Relaxed structures: Fm-3m Au(100) on Fm-3m HfN(100)

5 cells of Au(100) on 4 of HfN(100), with [031] along [011]; the film is strained by −1.8% and −1.8% in the plane and +2.8% along its normal. The learned potential PET-MAD placed the film on the substrate, for up to three pairs of terminations. DFT then relaxed up to 6 Å on each side of the interface, with the rest of the substrate held and the rest of the film rigid, and the same atoms of each slab alone.

The strained slab of Fm-3m Au(100) alone (Au30), relaxed in r2SCAN+rVV10:
30
Lattice="6.3839 0 0 0 6.3839 0 0 0 24" pbc="T T F"
Au 1.27 0.623 6.792
Au 3.824 1.9 6.792
Au 6.377 3.177 6.792
Au 2.547 4.454 6.792
Au 5.101 5.731 6.792
Au 5.738 1.261 8.866
Au 1.907 2.538 8.866
Au 4.461 3.815 8.866
Au 0.631 5.092 8.866
Au 3.184 6.368 8.866
Au 1.267 0.622 10.964
Au 3.821 1.898 10.964
Au 6.374 3.175 10.964
Au 2.544 4.452 10.964
Au 5.097 5.729 10.964
Au 5.734 1.258 13.056
Au 1.903 2.535 13.056
Au 4.457 3.812 13.056
Au 0.627 5.089 13.056
Au 3.18 6.365 13.056
Au 1.262 0.614 15.184
Au 3.815 1.891 15.184
Au 6.369 3.168 15.184
Au 2.538 4.445 15.184
Au 5.092 5.722 15.184
Au 5.731 1.254 17.297
Au 1.9 2.53 17.297
Au 4.454 3.807 17.297
Au 0.624 5.084 17.297
Au 3.177 6.361 17.297
